Relaxed structures from a DFT study of the aqueous equilibrium [Ge(OH)4] + H2O ⇌ [Ge(OH)5]⁻ + H⁺

They can include metastable forms and fragments. Learned potentials proposed many of the starting structures.

A dissolved species (1 Ge, 4 H and 4 O atoms, singlet), relaxed in B3LYP-D4 in a continuum of water:
9
pbc="F F F"
Ge -0.003 -0.001 -0.001
O 1.531 0.819 0.348
O -1.412 1.077 -0.02
O -0.099 -0.694 -1.632
O -0.025 -1.205 1.302
H 1.718 1.541 -0.274
H -1.52 1.556 0.818
H 0.622 -1.32 -1.81
H -0.813 -1.773 1.27

A dissolved species (1 Ge, 4 H and 4 O atoms, singlet), relaxed in B3LYP-D4 in a continuum of water:
9
pbc="F F F"
Ge -0.08 -0.127 0.008
O 1.164 -1.177 -0.698
O -0.858 -1.237 1.146
O 0.599 1.342 0.745
O -1.316 0.423 -1.141
H 1.756 -0.697 -1.301
H -1.604 -0.828 1.613
H 1.349 1.147 1.331
H -1.009 1.154 -1.703

A dissolved species (1 Ge, 4 H and 4 O atoms, singlet), relaxed in B3LYP-D4 in a continuum of water:
9
pbc="F F F"
Ge -0.002 0.186 0.116
O -1.31 0.899 1.071
O 1.291 1.375 0.332
O -0.321 0.084 -1.632
O 0.336 -1.417 0.812
H -2.082 0.314 1.144
H 2.069 1.186 -0.218
H -0.888 -0.671 -1.864
H 0.907 -1.957 0.239

A dissolved species (1 Ge, 4 H and 4 O atoms, singlet), relaxed in B3LYP-D4 in a continuum of water:
9
pbc="F F F"
Ge -0.161 0.018 -0.146
O -0.046 0.568 -1.824
O 0.915 -1.389 0.022
O 0.206 1.261 1.072
O -1.887 -0.353 -0.017
H 0.867 0.755 -2.096
H 1.088 -1.615 0.951
H 1.161 1.412 1.169
H -2.144 -0.657 0.869

A dissolved species with 12 outer waters (1 Ge, 28 H and 16 O atoms, singlet), relaxed in B3LYP-D4 in a continuum of water:
45
pbc="F F F"
Ge -0.367 1.478 -1.331
O 0.936 2.328 -0.473
O -1.791 2.491 -1.576
O 0.059 0.977 -2.974
O -0.627 0.09 -0.252
H 1.151 3.215 -0.864
H -2.105 2.924 -0.734
H 0.679 0.203 -2.976
H -1.243 -0.636 -0.589
O -0.127 0.496 2.388
H 0.844 0.607 2.263
H -0.432 0.335 1.462
O 1.63 -1.254 -2.847
H 2.474 -1.338 -3.316
H 1.833 -1.332 -1.876
O -2.687 3.636 0.687
H -2.045 3.467 1.425
H -2.728 4.601 0.605
O 1.76 -1.381 -0.162
H 0.886 -0.931 -0.121
H 1.578 -2.32 0.092
O 2.463 0.89 1.378
H 2.015 1.478 0.729
H 2.436 0.016 0.937
O -0.853 -1.917 3.447
H -0.537 -1.037 3.115
H -0.091 -2.301 3.907
O -1.436 -3.436 1.279
H -2.01 -4.163 1.563
H -1.263 -2.891 2.094
O -2.085 -1.959 -0.983
H -1.554 -2.359 -1.715
H -1.915 -2.526 -0.196
O 1.138 -3.976 0.485
H 1.127 -4.525 -0.314
H 0.189 -3.881 0.744
O -0.553 -2.922 -3.066
H 0.278 -2.391 -3.048
H -0.267 -3.841 -2.953
O 1.489 4.749 -1.563
H 2.431 4.981 -1.521
H 1.039 5.468 -1.091
O -0.942 3.099 2.713
H -0.639 2.16 2.624
H -0.139 3.629 2.604

A dissolved species with 12 outer waters (1 Ge, 28 H and 16 O atoms, singlet), relaxed in B3LYP-D4 in a continuum of water:
45
pbc="F F F"
Ge -0.834 -0.921 -0.099
O 0.298 0.161 0.753
O -2.36 -0.088 -0.48
O -0.236 -1.405 -1.688
O -1.077 -2.328 0.943
H 0.682 0.865 0.151
H -2.815 0.24 0.34
H 0.52 -2.057 -1.662
H -1.654 -2.124 1.733
O 1.318 2.079 -0.81
H 0.676 2.801 -0.622
H 1.058 1.733 -1.701
O 0.274 0.979 -3.102
H -0.59 1.416 -2.937
H 0.151 0.084 -2.715
O -0.855 3.711 -0.27
H -0.966 4.664 -0.407
H -1.409 3.264 -0.958
O 3.826 1.697 0.249
H 2.958 1.942 -0.151
H 4.066 2.446 0.814
O -2.639 -1.615 3.008
H -2.987 -0.75 2.683
H -3.42 -2.18 3.113
O 1.711 -3.24 -1.636
H 2.072 -3.485 -2.501
H 2.493 -3.013 -1.061
O 3.72 -2.647 0.049
H 3.429 -1.873 0.603
H 4.528 -2.349 -0.396
O -1.08 2.247 2.1
H -1.055 2.863 1.333
H -0.548 1.484 1.789
O -3.333 0.802 1.887
H -4.159 1.293 2.009
H -2.588 1.445 2.043
O -2.103 2.103 -2.091
H -2.284 1.302 -1.536
H -2.928 2.296 -2.561
O 2.872 -0.564 1.56
H 1.919 -0.435 1.359
H 3.293 0.237 1.167
O -0.056 -4.754 -0.031
H -0.478 -3.97 0.378
H 0.594 -4.356 -0.647

A dissolved species with 12 outer waters (1 Ge, 28 H and 16 O atoms, singlet), relaxed in B3LYP-D4 in a continuum of water:
45
pbc="F F F"
Ge 0.127 -0.423 -0.618
O 1.629 0.036 0.209
O -1.155 0.786 -0.5
O 0.347 -0.63 -2.363
O -0.298 -1.951 0.196
H 1.846 1.001 0.07
H -1.362 1.029 0.453
H 1.041 -1.316 -2.578
H -1.255 -2.217 0.05
O 2.154 -2.567 -2.813
H 2.007 -3.107 -1.995
H 3.063 -2.239 -2.741
O 0.832 2.658 2.519
H 1.246 1.826 2.834
H 1.223 2.781 1.626
O -2.879 -2.541 0.019
H -3.166 -2.286 0.932
H -3.072 -3.487 -0.057
O -2.589 1.811 -2.596
H -2.875 2.704 -2.352
H -2.14 1.458 -1.79
O 1.459 -3.943 -0.548
H 0.82 -3.276 -0.199
H 2.142 -4.019 0.135
O -3.466 -1.664 2.56
H -3.829 -2.335 3.158
H -2.555 -1.5 2.882
O -0.072 1.706 -3.8
H 0.18 0.859 -3.367
H -1.009 1.822 -3.519
O 1.741 0.031 2.963
H 2.59 -0.284 3.307
H 1.789 -0.07 1.981
O 2.082 2.672 -0.01
H 3.014 2.937 0.024
H 1.724 3.05 -0.86
O -1.57 1.346 2.059
H -1.359 0.46 2.427
H -0.764 1.886 2.25
O -0.714 -1.26 2.896
H -0.53 -1.599 1.992
H 0.145 -0.867 3.167
O 1.057 3.662 -2.293
H 1.721 4.11 -2.839
H 0.681 2.946 -2.873

A dissolved species (1 Ge, 5 H and 5 O atoms, charge -1, singlet), relaxed in B3LYP-D4 in a continuum of water:
11
pbc="F F F"
Ge -0.044 0.056 0.091
O 1.314 -1.242 -0.183
O 1.262 1.239 0.584
O -0.902 -0.982 1.328
O -1.356 1.363 0.44
O -0.537 -0.105 -1.668
H 0.969 -1.994 -0.687
H 2.129 0.82 0.465
H -0.414 -1.813 1.424
H -1.105 2.205 0.033
H -1.314 0.454 -1.827

A dissolved species (1 Ge, 3 H and 4 O atoms, charge -1, singlet), relaxed in B3LYP-D4 in a continuum of water:
8
pbc="F F F"
Ge 0.115 -0.199 -0.107
O -1.259 -0.162 -1.278
O -0.662 0.356 1.438
O 0.986 1.241 -0.773
O 1.021 -1.636 0.036
H -1.878 -0.893 -1.124
H -0.201 -0.018 2.206
H 1.878 1.312 -0.398

A dissolved species (1 Ge, 5 H and 5 O atoms, charge -1, singlet), relaxed in B3LYP-D4 in a continuum of water:
11
pbc="F F F"
Ge -0.249 -0.027 0.037
O -0.957 1.036 -1.273
O -1.983 -0.699 0.27
O 0.36 -1.7 -0.398
O 1.487 0.747 -0.169
O -0.2 0.502 1.788
H 0.66 0.911 1.971
H -1.988 -1.37 0.968
H 1.322 -1.67 -0.514
H -0.269 1.631 -1.607
H 1.818 0.638 -1.072

A dissolved species (1 Ge, 5 H and 5 O atoms, charge -1, singlet), relaxed in B3LYP-D4 in a continuum of water:
11
pbc="F F F"
Ge -0.088 -0.142 -0.227
O 1.741 -0.114 -0.354
O -0.798 -1.063 1.19
O -1.153 0.634 -1.489
O -0.132 1.517 0.718
O -0.152 -1.688 -1.285
H 2.086 0.677 0.088
H -0.939 -0.456 1.933
H -1.333 1.55 -1.226
H 0.397 1.479 1.529
H 0.371 -2.393 -0.878

A dissolved species with 12 outer waters (1 Ge, 29 H and 17 O atoms, charge -1, singlet), relaxed in B3LYP-D4 in a continuum of water:
47
pbc="F F F"
Ge 0.29 -0.303 0.752
O -0.563 1.112 0.003
O -1.408 -1.084 1.004
O 0.777 -1.716 -0.304
O 2.019 0.507 0.566
O 0.543 -0.348 2.56
H 1.455 -0.12 2.818
H -1.361 -1.89 1.559
H 1.619 -1.541 -0.769
H 0.042 1.764 -0.424
H 2.453 0.233 -0.269
O -2.532 1.116 -1.823
H -1.851 1.139 -1.096
H -2.976 1.976 -1.8
O -0.844 0.027 -3.752
H -0.816 -0.869 -3.332
H -1.474 0.522 -3.181
O 2.926 -0.602 -1.836
H 2.518 0.02 -2.49
H 3.865 -0.665 -2.067
O -0.916 -2.366 -2.375
H -0.293 -2.171 -1.633
H -1.797 -2.178 -1.976
O -1.45 -3.22 2.9
H -1.509 -2.485 3.557
H -2.318 -3.649 2.924
O -3.149 0.34 2.491
H -4.021 -0.05 2.334
H -2.534 -0.155 1.883
O 0.837 3.045 -1.444
H 1.188 2.453 -2.147
H 1.577 3.19 -0.815
O 1.553 1.162 -3.382
H 1.894 1.448 -4.243
H 0.664 0.741 -3.565
O -1.404 -0.873 4.388
H -0.639 -0.646 3.802
H -2.153 -0.433 3.932
O 3.441 0.19 2.814
H 3.061 0.331 1.906
H 3.65 1.08 3.135
O -3.191 -1.494 -0.983
H -3.209 -0.594 -1.368
H -2.562 -1.383 -0.222
O 2.615 3.118 0.697
H 2.412 2.142 0.71
H 3.572 3.174 0.56

A dissolved species with 12 outer waters (1 Ge, 29 H and 17 O atoms, charge -1, singlet), relaxed in B3LYP-D4 in a continuum of water:
47
pbc="F F F"
Ge -0.14 0.085 0.97
O -0.424 1.058 -0.532
O -1.748 -0.801 0.569
O 0.714 -1.54 1.029
O 1.505 0.966 1.34
O -0.82 0.711 2.549
H -0.171 1.29 2.978
H -1.978 -1.496 1.222
H 1.64 -1.419 1.288
H 0.354 1.567 -0.85
H 2.144 0.765 0.629
O -0.277 -4.021 0.839
H 0.177 -3.142 0.935
H 0.369 -4.686 1.12
O -2.391 -2.943 2.337
H -1.991 -2.474 3.105
H -1.662 -3.466 1.939
O 1.259 -1.342 -2.551
H 0.899 -0.592 -3.08
H 0.462 -1.763 -2.15
O 1.665 2.319 -1.893
H 2.313 1.644 -1.59
H 1.925 3.171 -1.465
O -1.277 -1.339 4.313
H -1.136 -0.559 3.72
H -1.926 -1.046 4.969
O -3.939 -0.512 -1.011
H -4.109 -1.414 -1.319
H -3.159 -0.597 -0.403
O 2.225 4.651 -0.546
H 3.172 4.846 -0.478
H 1.964 4.316 0.352
O 1.358 3.577 1.792
H 1.911 3.752 2.568
H 1.429 2.589 1.634
O -2.208 1.12 -2.539
H -2.916 0.509 -2.245
H -1.593 1.121 -1.761
O 2.985 0.073 -0.984
H 2.388 -0.523 -1.509
H 3.89 -0.193 -1.204
O -1.069 -2.502 -1.519
H -1.354 -1.856 -0.826
H -0.788 -3.27 -0.988
O 0.265 0.915 -3.894
H -0.663 0.916 -3.576
H 0.726 1.533 -3.287

A dissolved species with 12 outer waters (1 Ge, 29 H and 17 O atoms, charge -1, singlet), relaxed in B3LYP-D4 in a continuum of water:
47
pbc="F F F"
Ge 0.389 0.388 0.502
O -0.596 0.229 -1.028
O -1.035 -0.311 1.494
O 1.429 -1.008 1.057
O 1.859 1.165 -0.482
O 0.233 1.913 1.491
H 0.919 2.567 1.254
H -1.247 -1.192 1.126
H 2.323 -1.023 0.656
H -0.122 0.551 -1.817
H 2.656 0.593 -0.453
O 2.328 3.642 0.398
H 2.303 2.733 -0.008
H 3.114 3.644 0.964
O -4.181 -2.341 0.343
H -3.914 -1.574 -0.214
H -4.497 -1.924 1.176
O -3.358 0.01 -1.024
H -2.374 0.034 -1.102
H -3.513 0.496 -0.184
O -1.468 -2.941 0.339
H -1.003 -3.26 1.138
H -2.432 -2.909 0.528
O 3.095 -0.092 -4.482
H 2.445 0.473 -3.99
H 3.789 0.518 -4.774
O 0.546 -3.276 2.286
H 0.886 -2.437 1.879
H 0.334 -3.037 3.201
O 1.268 1.33 -3.047
H 1.582 1.368 -2.096
H 1.104 2.248 -3.31
O 4.03 -1.951 -2.709
H 4.92 -2.211 -2.99
H 3.732 -1.28 -3.376
O 3.871 -0.77 -0.281
H 4.752 -0.618 0.089
H 4.004 -1.218 -1.158
O -3.337 0.991 1.594
H -3.075 1.917 1.788
H -2.46 0.502 1.577
O -5 -0.888 2.617
H -4.423 -0.125 2.36
H -4.631 -1.213 3.452
O -1.99 3.386 2.054
H -2.078 4.035 1.339
H -1.176 2.866 1.827
